Relaxed structures from a DFT study of an adlayer of SiH on Ir(111)

They can include metastable forms and reference structures, such as a clean host or a free molecule. Learned potentials proposed many of the starting structures, and made any amorphous part.

A slab (H6Ir96Si6), relaxed in rev-vdW-DF2 with the first 64 atoms held:
108
Lattice="10.9144 0 0 -5.4572 9.4522 0 0 0 27.5" pbc="T T F"
Ir 1.364 0.788 6
Ir 4.093 0.788 6
Ir 6.822 0.788 6
Ir 9.55 0.788 6
Ir 0 3.151 6
Ir 2.729 3.151 6
Ir 5.457 3.151 6
Ir 8.186 3.151 6
Ir -1.364 5.514 6
Ir 1.364 5.514 6
Ir 4.093 5.514 6
Ir 6.822 5.514 6
Ir -2.729 7.877 6
Ir 0 7.877 6
Ir 2.729 7.877 6
Ir 5.457 7.877 6
Ir 0 0 8.228
Ir 2.729 0 8.228
Ir 5.457 0 8.228
Ir 8.186 0 8.228
Ir -1.364 2.363 8.228
Ir 1.364 2.363 8.228
Ir 4.093 2.363 8.228
Ir 6.822 2.363 8.228
Ir -2.729 4.726 8.228
Ir 0 4.726 8.228
Ir 2.729 4.726 8.228
Ir 5.457 4.726 8.228
Ir -4.093 7.089 8.228
Ir -1.364 7.089 8.228
Ir 1.364 7.089 8.228
Ir 4.093 7.089 8.228
Ir 0 1.575 10.456
Ir 2.729 1.575 10.456
Ir 5.457 1.575 10.456
Ir 8.186 1.575 10.456
Ir -1.364 3.938 10.456
Ir 1.364 3.938 10.456
Ir 4.093 3.938 10.456
Ir 6.822 3.938 10.456
Ir -2.729 6.301 10.456
Ir 0 6.301 10.456
Ir 2.729 6.301 10.456
Ir 5.457 6.301 10.456
Ir -4.093 8.665 10.456
Ir -1.364 8.665 10.456
Ir 1.364 8.665 10.456
Ir 4.093 8.665 10.456
Ir 1.364 0.788 12.684
Ir 4.093 0.788 12.684
Ir 6.822 0.788 12.684
Ir 9.55 0.788 12.684
Ir 0 3.151 12.684
Ir 2.729 3.151 12.684
Ir 5.457 3.151 12.684
Ir 8.186 3.151 12.684
Ir -1.364 5.514 12.684
Ir 1.364 5.514 12.684
Ir 4.093 5.514 12.684
Ir 6.822 5.514 12.684
Ir -2.729 7.877 12.684
Ir 0 7.877 12.684
Ir 2.729 7.877 12.684
Ir 5.457 7.877 12.684
Ir 5.463 0.009 14.913
Ir -1.358 2.364 14.936
Ir 1.371 2.368 14.917
Ir 4.093 2.358 14.911
Ir 6.833 2.352 14.921
Ir 0.001 4.736 14.895
Ir 2.73 4.718 14.92
Ir 5.473 4.729 14.866
Ir 8.188 4.719 14.924
Ir -4.08 7.08 14.904
Ir -1.358 7.08 14.894
Ir 1.371 7.095 14.927
Ir 4.094 7.089 14.891
Ir -2.71 9.436 14.884
Ir 2.729 9.446 14.905
Ir 5.455 9.451 14.89
Ir 0.032 1.537 17.074
Ir 2.71 1.532 17.149
Ir 6.781 3.939 17.13
Ir 4.136 3.967 17.134
Ir -2.696 6.299 17.143
Ir 0.003 6.318 17.116
Ir 2.76 6.303 17.075
Ir 5.41 6.256 17.127
Ir -1.402 8.632 17.107
Ir 4.16 8.621 17.132
Ir -4.087 8.723 17.135
Ir 5.445 1.614 17.167
Ir -1.362 3.926 17.25
Ir 8.221 1.575 17.252
Ir 1.401 3.921 17.274
Ir 1.374 8.606 17.257
Si 6.796 7.1 18.811
Si 5.307 0.007 18.854
Si 2.888 3.078 18.884
Si 8.061 3.21 18.911
Si 0.018 4.848 18.901
Si 2.886 9.347 18.894
H 6.772 7.105 20.312
H 5.265 0.014 20.355
H 2.927 3.064 20.382
H 8.051 3.229 20.409
H 0.003 4.877 20.4
H 2.92 9.357 20.392

A slab (H8Ir96Si8), relaxed in rev-vdW-DF2 with the first 64 atoms held:
112
Lattice="10.9144 0 0 -5.4572 9.4522 0 0 0 27.5" pbc="T T F"
Ir 1.364 0.788 6
Ir 4.093 0.788 6
Ir 6.822 0.788 6
Ir 9.55 0.788 6
Ir 0 3.151 6
Ir 2.729 3.151 6
Ir 5.457 3.151 6
Ir 8.186 3.151 6
Ir -1.364 5.514 6
Ir 1.364 5.514 6
Ir 4.093 5.514 6
Ir 6.822 5.514 6
Ir -2.729 7.877 6
Ir 0 7.877 6
Ir 2.729 7.877 6
Ir 5.457 7.877 6
Ir 0 0 8.228
Ir 2.729 0 8.228
Ir 5.457 0 8.228
Ir 8.186 0 8.228
Ir -1.364 2.363 8.228
Ir 1.364 2.363 8.228
Ir 4.093 2.363 8.228
Ir 6.822 2.363 8.228
Ir -2.729 4.726 8.228
Ir 0 4.726 8.228
Ir 2.729 4.726 8.228
Ir 5.457 4.726 8.228
Ir -4.093 7.089 8.228
Ir -1.364 7.089 8.228
Ir 1.364 7.089 8.228
Ir 4.093 7.089 8.228
Ir 0 1.575 10.456
Ir 2.729 1.575 10.456
Ir 5.457 1.575 10.456
Ir 8.186 1.575 10.456
Ir -1.364 3.938 10.456
Ir 1.364 3.938 10.456
Ir 4.093 3.938 10.456
Ir 6.822 3.938 10.456
Ir -2.729 6.301 10.456
Ir 0 6.301 10.456
Ir 2.729 6.301 10.456
Ir 5.457 6.301 10.456
Ir -4.093 8.665 10.456
Ir -1.364 8.665 10.456
Ir 1.364 8.665 10.456
Ir 4.093 8.665 10.456
Ir 1.364 0.788 12.684
Ir 4.093 0.788 12.684
Ir 6.822 0.788 12.684
Ir 9.55 0.788 12.684
Ir 0 3.151 12.684
Ir 2.729 3.151 12.684
Ir 5.457 3.151 12.684
Ir 8.186 3.151 12.684
Ir -1.364 5.514 12.684
Ir 1.364 5.514 12.684
Ir 4.093 5.514 12.684
Ir 6.822 5.514 12.684
Ir -2.729 7.877 12.684
Ir 0 7.877 12.684
Ir 2.729 7.877 12.684
Ir 5.457 7.877 12.684
Ir 0.001 0.005 14.902
Ir 2.731 0.004 14.92
Ir 5.456 0.01 14.898
Ir 1.364 2.365 14.924
Ir 4.092 2.358 14.914
Ir 6.832 2.356 14.923
Ir 9.544 2.369 14.913
Ir -0.003 4.734 14.886
Ir 2.729 4.722 14.916
Ir 5.465 4.729 14.892
Ir 8.184 4.715 14.92
Ir -4.08 7.073 14.89
Ir -1.357 7.085 14.879
Ir 1.376 7.098 14.913
Ir 4.111 7.077 14.91
Ir 2.733 9.446 14.893
Ir -0.004 1.565 17.111
Ir 5.457 1.574 17.112
Ir -2.671 6.297 17.105
Ir 0.007 6.325 17.101
Ir 2.737 6.321 17.067
Ir -1.371 8.618 17.114
Ir 4.117 8.626 17.117
Ir 8.213 1.559 17.239
Ir -1.353 3.93 17.227
Ir 4.088 3.924 17.17
Ir 6.839 3.908 17.23
Ir 1.378 3.957 17.25
Ir 5.426 6.321 17.245
Ir -4.085 8.668 17.176
Ir 1.363 8.607 17.273
Ir 2.762 1.537 17.358
Si 5.295 0.048 18.864
Si 1.176 0.74 18.92
Si 8.211 3.128 18.943
Si 5.421 4.682 18.91
Si -0.006 4.881 18.893
Si -3.922 7.095 18.871
Si 2.869 9.335 18.905
Si 2.768 3.231 18.958
H 5.243 0.074 20.366
H 1.12 0.651 20.419
H 8.204 3.145 20.442
H 5.401 4.615 20.408
H -0.019 4.887 20.394
H -3.895 7.15 20.372
H 2.903 9.373 20.406
H 2.804 3.332 20.453

A slab (H8Ir96Si8), relaxed in rev-vdW-DF2 with the first 64 atoms held:
112
Lattice="10.9144 0 0 -5.4572 9.4522 0 0 0 27.5" pbc="T T F"
Ir 1.364 0.788 6
Ir 4.093 0.788 6
Ir 6.822 0.788 6
Ir 9.55 0.788 6
Ir 0 3.151 6
Ir 2.729 3.151 6
Ir 5.457 3.151 6
Ir 8.186 3.151 6
Ir -1.364 5.514 6
Ir 1.364 5.514 6
Ir 4.093 5.514 6
Ir 6.822 5.514 6
Ir -2.729 7.877 6
Ir 0 7.877 6
Ir 2.729 7.877 6
Ir 5.457 7.877 6
Ir 0 0 8.228
Ir 2.729 0 8.228
Ir 5.457 0 8.228
Ir 8.186 0 8.228
Ir -1.364 2.363 8.228
Ir 1.364 2.363 8.228
Ir 4.093 2.363 8.228
Ir 6.822 2.363 8.228
Ir -2.729 4.726 8.228
Ir 0 4.726 8.228
Ir 2.729 4.726 8.228
Ir 5.457 4.726 8.228
Ir -4.093 7.089 8.228
Ir -1.364 7.089 8.228
Ir 1.364 7.089 8.228
Ir 4.093 7.089 8.228
Ir 0 1.575 10.456
Ir 2.729 1.575 10.456
Ir 5.457 1.575 10.456
Ir 8.186 1.575 10.456
Ir -1.364 3.938 10.456
Ir 1.364 3.938 10.456
Ir 4.093 3.938 10.456
Ir 6.822 3.938 10.456
Ir -2.729 6.301 10.456
Ir 0 6.301 10.456
Ir 2.729 6.301 10.456
Ir 5.457 6.301 10.456
Ir -4.093 8.665 10.456
Ir -1.364 8.665 10.456
Ir 1.364 8.665 10.456
Ir 4.093 8.665 10.456
Ir 1.364 0.788 12.684
Ir 4.093 0.788 12.684
Ir 6.822 0.788 12.684
Ir 9.55 0.788 12.684
Ir 0 3.151 12.684
Ir 2.729 3.151 12.684
Ir 5.457 3.151 12.684
Ir 8.186 3.151 12.684
Ir -1.364 5.514 12.684
Ir 1.364 5.514 12.684
Ir 4.093 5.514 12.684
Ir 6.822 5.514 12.684
Ir -2.729 7.877 12.684
Ir 0 7.877 12.684
Ir 2.729 7.877 12.684
Ir 5.457 7.877 12.684
Ir 0.004 0.003 14.894
Ir 5.457 0.007 14.882
Ir -1.343 2.36 14.941
Ir 1.369 2.356 14.902
Ir 4.104 2.361 14.881
Ir 6.838 2.363 14.915
Ir 0.002 4.726 14.89
Ir 2.724 4.712 14.9
Ir 5.449 4.727 14.894
Ir 8.188 4.71 14.912
Ir -4.079 7.087 14.911
Ir -1.364 7.092 14.908
Ir 1.375 7.09 14.91
Ir 4.093 7.089 14.915
Ir -2.734 9.447 14.923
Ir 2.732 9.443 14.914
Ir 2.791 1.578 17.097
Ir 5.449 1.589 17.104
Ir 8.19 1.572 17.124
Ir 4.078 3.913 17.123
Ir -2.719 6.292 17.109
Ir 0.006 6.317 17.096
Ir 2.747 6.271 17.125
Ir 5.465 6.299 17.124
Ir 0 1.575 17.249
Ir 1.406 3.971 17.216
Ir 4.077 8.646 17.205
Ir -1.362 8.658 17.244
Ir 1.377 8.662 17.236
Ir -1.381 3.941 17.252
Ir 6.822 3.931 17.261
Ir -4.075 8.634 17.254
Si 5.466 0.133 18.894
Si 1.582 2.361 18.882
Si 8.179 3.035 18.927
Si 5.339 4.776 18.872
Si 0.009 4.885 18.887
Si -2.706 7.735 18.92
Si 2.716 7.746 18.903
Si 5.41 9.4 18.931
H 5.474 0.139 20.395
H 1.613 2.363 20.384
H 8.194 3.04 20.428
H 5.312 4.78 20.376
H 0.011 4.884 20.39
H -2.705 7.743 20.421
H 2.739 7.773 20.403
H 5.388 9.345 20.429

A slab (H8Ir96Si8), relaxed in rev-vdW-DF2 with the first 64 atoms held:
112
Lattice="10.9144 0 0 -5.4572 9.4522 0 0 0 27.5" pbc="T T F"
Ir 1.364 0.788 6
Ir 4.093 0.788 6
Ir 6.822 0.788 6
Ir 9.55 0.788 6
Ir 0 3.151 6
Ir 2.729 3.151 6
Ir 5.457 3.151 6
Ir 8.186 3.151 6
Ir -1.364 5.514 6
Ir 1.364 5.514 6
Ir 4.093 5.514 6
Ir 6.822 5.514 6
Ir -2.729 7.877 6
Ir 0 7.877 6
Ir 2.729 7.877 6
Ir 5.457 7.877 6
Ir 0 0 8.228
Ir 2.729 0 8.228
Ir 5.457 0 8.228
Ir 8.186 0 8.228
Ir -1.364 2.363 8.228
Ir 1.364 2.363 8.228
Ir 4.093 2.363 8.228
Ir 6.822 2.363 8.228
Ir -2.729 4.726 8.228
Ir 0 4.726 8.228
Ir 2.729 4.726 8.228
Ir 5.457 4.726 8.228
Ir -4.093 7.089 8.228
Ir -1.364 7.089 8.228
Ir 1.364 7.089 8.228
Ir 4.093 7.089 8.228
Ir 0 1.575 10.456
Ir 2.729 1.575 10.456
Ir 5.457 1.575 10.456
Ir 8.186 1.575 10.456
Ir -1.364 3.938 10.456
Ir 1.364 3.938 10.456
Ir 4.093 3.938 10.456
Ir 6.822 3.938 10.456
Ir -2.729 6.301 10.456
Ir 0 6.301 10.456
Ir 2.729 6.301 10.456
Ir 5.457 6.301 10.456
Ir -4.093 8.665 10.456
Ir -1.364 8.665 10.456
Ir 1.364 8.665 10.456
Ir 4.093 8.665 10.456
Ir 1.364 0.788 12.684
Ir 4.093 0.788 12.684
Ir 6.822 0.788 12.684
Ir 9.55 0.788 12.684
Ir 0 3.151 12.684
Ir 2.729 3.151 12.684
Ir 5.457 3.151 12.684
Ir 8.186 3.151 12.684
Ir -1.364 5.514 12.684
Ir 1.364 5.514 12.684
Ir 4.093 5.514 12.684
Ir 6.822 5.514 12.684
Ir -2.729 7.877 12.684
Ir 0 7.877 12.684
Ir 2.729 7.877 12.684
Ir 5.457 7.877 12.684
Ir 5.458 0.001 14.885
Ir -1.343 2.357 14.943
Ir 1.369 2.359 14.901
Ir 4.105 2.364 14.875
Ir 6.841 2.366 14.911
Ir -2.719 4.717 14.925
Ir 0.001 4.722 14.898
Ir 2.722 4.718 14.902
Ir 5.451 4.728 14.891
Ir -4.091 7.087 14.878
Ir -1.365 7.085 14.898
Ir 1.355 7.085 14.938
Ir 4.083 7.088 14.918
Ir -5.44 9.448 14.901
Ir -2.724 9.449 14.906
Ir 2.732 9.445 14.912
Ir 2.792 1.57 17.085
Ir 5.452 1.609 17.092
Ir 8.196 1.571 17.119
Ir 4.084 3.922 17.117
Ir -2.774 6.305 17.091
Ir 2.747 6.274 17.136
Ir 5.479 6.318 17.128
Ir -4.063 8.627 17.118
Ir 1.422 3.957 17.196
Ir 0.011 6.319 17.225
Ir 4.087 8.649 17.218
Ir -1.39 8.707 17.218
Ir 1.391 8.679 17.242
Ir 0.006 1.563 17.285
Ir -1.379 3.923 17.263
Ir 6.824 3.936 17.268
Si 5.468 0.179 18.883
Si 1.605 2.332 18.884
Si 8.171 3.018 18.931
Si 0.063 4.738 18.921
Si 5.338 4.791 18.87
Si -1.569 7.096 18.876
Si 2.727 7.76 18.911
Si 5.535 9.296 18.904
H 5.473 0.188 20.384
H 1.685 2.354 20.383
H 8.186 3.013 20.432
H 0.083 4.712 20.421
H 5.3 4.804 20.372
H -1.591 7.094 20.378
H 2.741 7.783 20.411
H 5.524 9.219 20.404

A slab (H8Ir96Si8), relaxed in rev-vdW-DF2 with the first 64 atoms held:
112
Lattice="10.9144 0 0 -5.4572 9.4522 0 0 0 27.5" pbc="T T F"
Ir 1.364 0.788 6
Ir 4.093 0.788 6
Ir 6.822 0.788 6
Ir 9.55 0.788 6
Ir 0 3.151 6
Ir 2.729 3.151 6
Ir 5.457 3.151 6
Ir 8.186 3.151 6
Ir -1.364 5.514 6
Ir 1.364 5.514 6
Ir 4.093 5.514 6
Ir 6.822 5.514 6
Ir -2.729 7.877 6
Ir 0 7.877 6
Ir 2.729 7.877 6
Ir 5.457 7.877 6
Ir 0 0 8.228
Ir 2.729 0 8.228
Ir 5.457 0 8.228
Ir 8.186 0 8.228
Ir -1.364 2.363 8.228
Ir 1.364 2.363 8.228
Ir 4.093 2.363 8.228
Ir 6.822 2.363 8.228
Ir -2.729 4.726 8.228
Ir 0 4.726 8.228
Ir 2.729 4.726 8.228
Ir 5.457 4.726 8.228
Ir -4.093 7.089 8.228
Ir -1.364 7.089 8.228
Ir 1.364 7.089 8.228
Ir 4.093 7.089 8.228
Ir 0 1.575 10.456
Ir 2.729 1.575 10.456
Ir 5.457 1.575 10.456
Ir 8.186 1.575 10.456
Ir -1.364 3.938 10.456
Ir 1.364 3.938 10.456
Ir 4.093 3.938 10.456
Ir 6.822 3.938 10.456
Ir -2.729 6.301 10.456
Ir 0 6.301 10.456
Ir 2.729 6.301 10.456
Ir 5.457 6.301 10.456
Ir -4.093 8.665 10.456
Ir -1.364 8.665 10.456
Ir 1.364 8.665 10.456
Ir 4.093 8.665 10.456
Ir 1.364 0.788 12.684
Ir 4.093 0.788 12.684
Ir 6.822 0.788 12.684
Ir 9.55 0.788 12.684
Ir 0 3.151 12.684
Ir 2.729 3.151 12.684
Ir 5.457 3.151 12.684
Ir 8.186 3.151 12.684
Ir -1.364 5.514 12.684
Ir 1.364 5.514 12.684
Ir 4.093 5.514 12.684
Ir 6.822 5.514 12.684
Ir -2.729 7.877 12.684
Ir 0 7.877 12.684
Ir 2.729 7.877 12.684
Ir 5.457 7.877 12.684
Ir 0.015 0 14.892
Ir 2.734 0.005 14.921
Ir 5.451 0.004 14.894
Ir -1.369 2.375 14.895
Ir 1.365 2.366 14.932
Ir 4.094 2.358 14.92
Ir 6.833 2.359 14.915
Ir 0.001 4.734 14.884
Ir 2.736 4.712 14.909
Ir 5.462 4.73 14.892
Ir 8.183 4.718 14.923
Ir -4.083 7.072 14.893
Ir -1.355 7.088 14.883
Ir 1.379 7.087 14.918
Ir 4.111 7.082 14.932
Ir 2.73 9.432 14.899
Ir -0.032 1.549 17.123
Ir 8.22 1.549 17.115
Ir 5.471 1.567 17.119
Ir -2.672 6.302 17.103
Ir -0.011 6.318 17.105
Ir 2.733 6.304 17.131
Ir -1.358 8.627 17.125
Ir 4.096 8.687 17.138
Ir -1.357 3.922 17.233
Ir 4.095 3.92 17.165
Ir 6.849 3.901 17.239
Ir 1.375 3.95 17.233
Ir -4.08 8.672 17.172
Ir 5.445 6.319 17.265
Ir 1.381 8.652 17.276
Ir 2.758 1.542 17.351
Si 5.348 0.05 18.876
Si 1.171 0.739 18.916
Si 8.219 3 18.913
Si 2.766 3.24 18.949
Si 5.435 4.664 18.914
Si -0.008 4.864 18.892
Si -3.905 7.104 18.876
Si 2.842 7.824 18.9
H 5.301 0.069 20.378
H 1.113 0.664 20.415
H 8.211 3.014 20.413
H 2.792 3.349 20.443
H 5.407 4.597 20.412
H -0.005 4.867 20.393
H -3.868 7.16 20.376
H 2.877 7.811 20.402

A slab (H10Ir96Si10), relaxed in rev-vdW-DF2 with the first 64 atoms held:
116
Lattice="10.9144 0 0 -5.4572 9.4522 0 0 0 27.5" pbc="T T F"
Ir 1.364 0.788 6
Ir 4.093 0.788 6
Ir 6.822 0.788 6
Ir 9.55 0.788 6
Ir 0 3.151 6
Ir 2.729 3.151 6
Ir 5.457 3.151 6
Ir 8.186 3.151 6
Ir -1.364 5.514 6
Ir 1.364 5.514 6
Ir 4.093 5.514 6
Ir 6.822 5.514 6
Ir -2.729 7.877 6
Ir 0 7.877 6
Ir 2.729 7.877 6
Ir 5.457 7.877 6
Ir 0 0 8.228
Ir 2.729 0 8.228
Ir 5.457 0 8.228
Ir 8.186 0 8.228
Ir -1.364 2.363 8.228
Ir 1.364 2.363 8.228
Ir 4.093 2.363 8.228
Ir 6.822 2.363 8.228
Ir -2.729 4.726 8.228
Ir 0 4.726 8.228
Ir 2.729 4.726 8.228
Ir 5.457 4.726 8.228
Ir -4.093 7.089 8.228
Ir -1.364 7.089 8.228
Ir 1.364 7.089 8.228
Ir 4.093 7.089 8.228
Ir 0 1.575 10.456
Ir 2.729 1.575 10.456
Ir 5.457 1.575 10.456
Ir 8.186 1.575 10.456
Ir -1.364 3.938 10.456
Ir 1.364 3.938 10.456
Ir 4.093 3.938 10.456
Ir 6.822 3.938 10.456
Ir -2.729 6.301 10.456
Ir 0 6.301 10.456
Ir 2.729 6.301 10.456
Ir 5.457 6.301 10.456
Ir -4.093 8.665 10.456
Ir -1.364 8.665 10.456
Ir 1.364 8.665 10.456
Ir 4.093 8.665 10.456
Ir 1.364 0.788 12.684
Ir 4.093 0.788 12.684
Ir 6.822 0.788 12.684
Ir 9.55 0.788 12.684
Ir 0 3.151 12.684
Ir 2.729 3.151 12.684
Ir 5.457 3.151 12.684
Ir 8.186 3.151 12.684
Ir -1.364 5.514 12.684
Ir 1.364 5.514 12.684
Ir 4.093 5.514 12.684
Ir 6.822 5.514 12.684
Ir -2.729 7.877 12.684
Ir 0 7.877 12.684
Ir 2.729 7.877 12.684
Ir 5.457 7.877 12.684
Ir 5.457 0.002 14.881
Ir 8.187 0 14.923
Ir -1.36 2.365 14.927
Ir 1.365 2.362 14.915
Ir 4.101 2.355 14.888
Ir 6.828 2.365 14.896
Ir -2.722 4.739 14.93
Ir -0.005 4.73 14.879
Ir 2.728 4.715 14.88
Ir 5.465 4.737 14.865
Ir -4.087 7.084 14.882
Ir -1.358 7.089 14.905
Ir 1.355 7.083 14.919
Ir 4.1 7.084 14.912
Ir -2.714 9.443 14.919
Ir 5.459 9.447 14.915
Ir 5.478 1.586 17.073
Ir 4.103 3.92 17.134
Ir 2.745 6.278 17.083
Ir 2.777 1.568 17.247
Ir -1.351 3.92 17.213
Ir 1.401 3.929 17.175
Ir 6.831 3.912 17.173
Ir -2.718 6.281 17.222
Ir 0.052 6.284 17.224
Ir 5.428 6.298 17.187
Ir -4.077 8.669 17.151
Ir -1.347 8.697 17.226
Ir 1.389 8.651 17.233
Ir 0.017 1.558 17.278
Ir 8.179 1.574 17.276
Ir 4.094 8.618 17.29
Si 5.521 0.194 18.889
Si 1.461 0.698 18.937
Si 2.794 3.232 18.907
Si 8.146 3.245 18.935
Si 0.071 4.645 18.912
Si 5.423 4.662 18.876
Si -1.331 7.103 18.924
Si 6.762 7.134 18.893
Si 2.662 7.65 18.919
Si 9.539 0.756 18.983
H 5.541 0.211 20.393
H 1.51 0.587 20.434
H 2.811 3.313 20.404
H 8.115 3.338 20.432
H 0.101 4.579 20.411
H 5.401 4.601 20.374
H -1.316 7.092 20.428
H 6.711 7.214 20.392
H 2.611 7.63 20.422
H 9.516 0.77 20.487

A slab (H10Ir96Si10), relaxed in rev-vdW-DF2 with the first 64 atoms held:
116
Lattice="10.9144 0 0 -5.4572 9.4522 0 0 0 27.5" pbc="T T F"
Ir 1.364 0.788 6
Ir 4.093 0.788 6
Ir 6.822 0.788 6
Ir 9.55 0.788 6
Ir 0 3.151 6
Ir 2.729 3.151 6
Ir 5.457 3.151 6
Ir 8.186 3.151 6
Ir -1.364 5.514 6
Ir 1.364 5.514 6
Ir 4.093 5.514 6
Ir 6.822 5.514 6
Ir -2.729 7.877 6
Ir 0 7.877 6
Ir 2.729 7.877 6
Ir 5.457 7.877 6
Ir 0 0 8.228
Ir 2.729 0 8.228
Ir 5.457 0 8.228
Ir 8.186 0 8.228
Ir -1.364 2.363 8.228
Ir 1.364 2.363 8.228
Ir 4.093 2.363 8.228
Ir 6.822 2.363 8.228
Ir -2.729 4.726 8.228
Ir 0 4.726 8.228
Ir 2.729 4.726 8.228
Ir 5.457 4.726 8.228
Ir -4.093 7.089 8.228
Ir -1.364 7.089 8.228
Ir 1.364 7.089 8.228
Ir 4.093 7.089 8.228
Ir 0 1.575 10.456
Ir 2.729 1.575 10.456
Ir 5.457 1.575 10.456
Ir 8.186 1.575 10.456
Ir -1.364 3.938 10.456
Ir 1.364 3.938 10.456
Ir 4.093 3.938 10.456
Ir 6.822 3.938 10.456
Ir -2.729 6.301 10.456
Ir 0 6.301 10.456
Ir 2.729 6.301 10.456
Ir 5.457 6.301 10.456
Ir -4.093 8.665 10.456
Ir -1.364 8.665 10.456
Ir 1.364 8.665 10.456
Ir 4.093 8.665 10.456
Ir 1.364 0.788 12.684
Ir 4.093 0.788 12.684
Ir 6.822 0.788 12.684
Ir 9.55 0.788 12.684
Ir 0 3.151 12.684
Ir 2.729 3.151 12.684
Ir 5.457 3.151 12.684
Ir 8.186 3.151 12.684
Ir -1.364 5.514 12.684
Ir 1.364 5.514 12.684
Ir 4.093 5.514 12.684
Ir 6.822 5.514 12.684
Ir -2.729 7.877 12.684
Ir 0 7.877 12.684
Ir 2.729 7.877 12.684
Ir 5.457 7.877 12.684
Ir 0.007 0 14.921
Ir 8.189 0.003 14.907
Ir -1.359 2.362 14.92
Ir 1.372 2.371 14.927
Ir 4.098 2.358 14.872
Ir 6.818 2.358 14.904
Ir -2.724 4.737 14.912
Ir 0.003 4.73 14.888
Ir 2.721 4.716 14.872
Ir 5.443 4.724 14.875
Ir -1.365 7.088 14.905
Ir 1.35 7.078 14.921
Ir 4.099 7.094 14.892
Ir 6.82 7.088 14.877
Ir -2.713 9.442 14.937
Ir -0.003 9.45 14.881
Ir 6.806 3.949 17.084
Ir 2.767 6.308 17.14
Ir 5.458 6.272 17.069
Ir 2.747 1.57 17.193
Ir 5.517 1.587 17.168
Ir -1.375 3.916 17.189
Ir 1.388 3.904 17.192
Ir 4.163 3.96 17.159
Ir -2.749 6.265 17.24
Ir 0.031 6.285 17.248
Ir 1.411 8.646 17.161
Ir -4.078 8.65 17.232
Ir -1.35 8.669 17.221
Ir 0.042 1.572 17.273
Ir 8.189 1.592 17.279
Ir 4.129 8.643 17.281
Si 5.588 0.015 18.892
Si 1.495 0.759 18.945
Si 4.164 2.391 18.882
Si 8.039 3.311 18.899
Si -0.004 4.598 18.918
Si 2.815 4.783 18.875
Si 6.631 6.993 18.89
Si -1.384 7.08 18.939
Si 2.691 7.781 18.913
Si 9.558 0.807 18.978
H 5.684 0.023 20.391
H 1.57 0.762 20.444
H 4.162 2.388 20.383
H 8.069 3.375 20.401
H -0.043 4.522 20.418
H 2.848 4.857 20.373
H 6.594 7.022 20.393
H -1.409 7.093 20.442
H 2.579 7.707 20.406
H 9.547 0.813 20.481

A slab (H10Ir96Si10), relaxed in rev-vdW-DF2 with the first 64 atoms held:
116
Lattice="10.9144 0 0 -5.4572 9.4522 0 0 0 27.5" pbc="T T F"
Ir 1.364 0.788 6
Ir 4.093 0.788 6
Ir 6.822 0.788 6
Ir 9.55 0.788 6
Ir 0 3.151 6
Ir 2.729 3.151 6
Ir 5.457 3.151 6
Ir 8.186 3.151 6
Ir -1.364 5.514 6
Ir 1.364 5.514 6
Ir 4.093 5.514 6
Ir 6.822 5.514 6
Ir -2.729 7.877 6
Ir 0 7.877 6
Ir 2.729 7.877 6
Ir 5.457 7.877 6
Ir 0 0 8.228
Ir 2.729 0 8.228
Ir 5.457 0 8.228
Ir 8.186 0 8.228
Ir -1.364 2.363 8.228
Ir 1.364 2.363 8.228
Ir 4.093 2.363 8.228
Ir 6.822 2.363 8.228
Ir -2.729 4.726 8.228
Ir 0 4.726 8.228
Ir 2.729 4.726 8.228
Ir 5.457 4.726 8.228
Ir -4.093 7.089 8.228
Ir -1.364 7.089 8.228
Ir 1.364 7.089 8.228
Ir 4.093 7.089 8.228
Ir 0 1.575 10.456
Ir 2.729 1.575 10.456
Ir 5.457 1.575 10.456
Ir 8.186 1.575 10.456
Ir -1.364 3.938 10.456
Ir 1.364 3.938 10.456
Ir 4.093 3.938 10.456
Ir 6.822 3.938 10.456
Ir -2.729 6.301 10.456
Ir 0 6.301 10.456
Ir 2.729 6.301 10.456
Ir 5.457 6.301 10.456
Ir -4.093 8.665 10.456
Ir -1.364 8.665 10.456
Ir 1.364 8.665 10.456
Ir 4.093 8.665 10.456
Ir 1.364 0.788 12.684
Ir 4.093 0.788 12.684
Ir 6.822 0.788 12.684
Ir 9.55 0.788 12.684
Ir 0 3.151 12.684
Ir 2.729 3.151 12.684
Ir 5.457 3.151 12.684
Ir 8.186 3.151 12.684
Ir -1.364 5.514 12.684
Ir 1.364 5.514 12.684
Ir 4.093 5.514 12.684
Ir 6.822 5.514 12.684
Ir -2.729 7.877 12.684
Ir 0 7.877 12.684
Ir 2.729 7.877 12.684
Ir 5.457 7.877 12.684
Ir 8.19 0.005 14.901
Ir -1.359 2.362 14.926
Ir 1.362 2.358 14.917
Ir 4.095 2.357 14.884
Ir 6.827 2.37 14.896
Ir -2.724 4.744 14.926
Ir -0.005 4.729 14.87
Ir 2.732 4.723 14.886
Ir 5.462 4.748 14.883
Ir -1.366 7.09 14.902
Ir 1.347 7.081 14.895
Ir 4.095 7.077 14.9
Ir 6.815 7.081 14.905
Ir -2.715 9.444 14.919
Ir 5.46 9.445 14.918
Ir 0.009 9.45 14.886
Ir 5.472 1.591 17.081
Ir 4.103 3.902 17.126
Ir 2.692 6.293 17.077
Ir 1.399 8.636 17.115
Ir -1.35 3.922 17.193
Ir 1.399 3.929 17.164
Ir 6.842 3.91 17.159
Ir -2.703 6.282 17.218
Ir 0.061 6.295 17.205
Ir -4.062 8.673 17.16
Ir -1.335 8.705 17.239
Ir 4.068 8.666 17.187
Ir 0.01 1.562 17.321
Ir 2.771 1.565 17.253
Ir 8.156 1.561 17.296
Ir 5.423 6.296 17.419
Si 5.654 0.148 18.859
Si 2.777 3.233 18.904
Si 8.178 3.252 18.928
Si 5.452 4.477 18.916
Si 0.073 4.653 18.895
Si -1.271 7.118 18.929
Si 3.734 7.137 18.913
Si 1.461 0.702 18.956
Si 9.497 0.694 18.974
Si -3.996 7.181 18.953
H 5.678 0.209 20.364
H 2.777 3.322 20.401
H 8.164 3.344 20.425
H 5.453 4.403 20.412
H 0.1 4.587 20.393
H -1.219 7.086 20.431
H 3.741 7.183 20.416
H 1.523 0.606 20.453
H 9.457 0.609 20.473
H -4.048 7.225 20.452
